Relaxed crystal structures

RhSeI (P63mc), relaxed in rev-vdW-DF2:
{"group": "P6_3mc", "cell": {"a": 3.775, "c": 11.873}, "sites": [["Rh", "2b", "1/3", "2/3", 0.25], ["Se", "2a", 0, 0, 0.355], ["I", "2b", "2/3", "1/3", 0.1149]]}

PdTeI (P42/mmc), relaxed in rev-vdW-DF2:
{"group": "P4_2/mmc", "cell": {"a": 8.501, "c": 5.33}, "sites": [["Pd", "4l", 0.2299, 0, 0.5], ["Te", "4j", 0.218, 0, 0], ["I", "4k", 0.249, 0.5, 0.5]]}

PdTeI (P42/mmc), relaxed in rev-vdW-DF2:
{"group": "P4_2/mmc", "cell": {"a": 7.909, "c": 5.657}, "sites": [["Pd", "4l", 0.2514, 0, 0.5], ["Te", "4j", 0.2182, 0, 0], ["I", "4m", 0.2425, 0.5, 0]]}

PdICl (Pc), relaxed in rev-vdW-DF2:
{"group": "Pc", "cell": {"a": 5.399, "b": 4.531, "c": 6.654, "beta": 97.06}, "sites": [["Pd", "2a", 0, 0.7351, 0], ["I", "2a", 0.271, 0.8879, 0.3322], ["Cl", "2a", 0.7643, 0.5891, 0.6848]]}

PdIF (Pc), relaxed in rev-vdW-DF2:
{"group": "Pc", "cell": {"a": 4.391, "b": 4.56, "c": 6.285, "beta": 97.32}, "sites": [["Pd", "2a", 0, 0.7273, 0], ["I", "2a", 0.3147, 0.8688, 0.3515], ["F", "2a", 0.7784, 0.5765, 0.6896]]}

PdIF (I4mm), relaxed in rev-vdW-DF2:
{"group": "I4mm", "cell": {"a": 8.955, "c": 8.383}, "sites": [["Pd", "8d", 0.3026, 0, 0], ["F", "8c", 0.1594, 0.1594, 0.0895], ["I", "8d", 0.309, 0, 0.417]]}

PdIF (Pca21), relaxed in rev-vdW-DF2:
{"group": "Pca2_1", "cell": {"a": 6.309, "b": 4.519, "c": 8.883}, "sites": [["Pd", "4a", 0.1304, 0.7284, 0], ["I", "4a", 0.3156, 1.1189, 0.1588], ["F", "4a", 0.9192, 0.4248, 0.8917]]}

PdICl (P21/c), relaxed in rev-vdW-DF2:
{"group": "P2_1/c", "cell": {"a": 6.241, "b": 8.246, "c": 6.588, "beta": 105.04}, "sites": [["Pd", "4e", 0.23, 0.1196, 0.9975], ["I", "4e", 0.4709, 0.1585, 0.7327], ["Cl", "4e", 0.0081, 0.9172, 0.7765]]}

PdICl (P21212), relaxed in rev-vdW-DF2:
{"group": "P2_12_12", "cell": {"a": 6.339, "b": 7.384, "c": 7.361}, "sites": [["Pd", "2a", 0, 0, 0.402], ["Pd", "2a", 0, 0, 0.8706], ["I", "4c", 0.2094, 0.1498, 0.1381], ["Cl", "4c", 0.2031, 0.1399, 0.6344]]}
